Relaxed point defects in CoSbS (P213)

Each is one defect in a periodic cell, named by the atoms that it adds and removes. Nearby atoms may have rearranged, and its site needn't be the most stable one. Unless it was free, the lattice is the bulk crystal's, which may come from another functional.

One interstitial Cd atom (CdCo16S16Sb16, charge +2), loosely relaxed in r2SCAN:
49
Lattice="5.8319 -5.8319 -5.8319 5.8319 5.8319 -5.8319 5.8319 -5.8319 5.8319" pbc="T T T"
S 12.355 -0.714 -9.482
S 9.433 -2.172 -8.017
Sb 10.896 0.702 -7.989
S 7.877 0.989 -6.855
Sb 12.475 -2.177 -6.681
S 8.022 -5.106 -6.533
S 13.87 -5.113 -6.542
Co 14.676 -3.018 -5.975
Co 8.813 2.847 -5.993
Co 8.832 -3.061 -5.929
Co 5.909 -5.714 -5.722
Co 11.748 -5.746 -5.727
S 10.988 -3.707 -5.219
Cd 7.896 -0.672 -5.196
Sb 10.257 -1.199 -4.644
S 12.369 -6.547 -3.679
Sb 7.948 -3.722 -3.652
Sb 13.838 -3.624 -3.721
Sb 8.006 2.147 -3.701
S 6.45 -0.829 -3.326
Co 11.512 -2.732 -3.109
Co 5.729 3.016 -3.07
Co 5.678 -2.865 -2.973
Co 8.627 -5.962 -2.85
Co 14.458 -5.92 -2.866
Co 2.859 -0.088 -2.783
Co 8.705 -0.136 -2.717
S 9.425 -8.045 -2.255
Sb 10.868 -5.058 -2.313
S 3.616 -2.191 -2.216
S 9.409 -2.261 -2.133
Sb 5.056 0.815 -2.136
Sb 12.212 -8.061 -0.864
Sb 12.361 -2.132 -0.758
S 8.054 -5.1 -0.748
Sb 6.527 -2.212 -0.708
Co 11.554 -5.602 -0.071
Co 8.827 -3.026 -0.102
Co 6.07 -5.725 0.06
S 10.928 -9.469 0.727
Sb 9.458 -6.564 0.725
S 5.089 -3.699 0.685
S 10.895 -3.609 0.655
Sb 3.637 -0.759 0.72
Sb 9.472 -0.741 0.735
Sb 8.023 -3.64 2.177
S 6.725 -6.465 2.29
Co 5.7 -2.846 2.734
Sb 5.107 -5.062 3.692
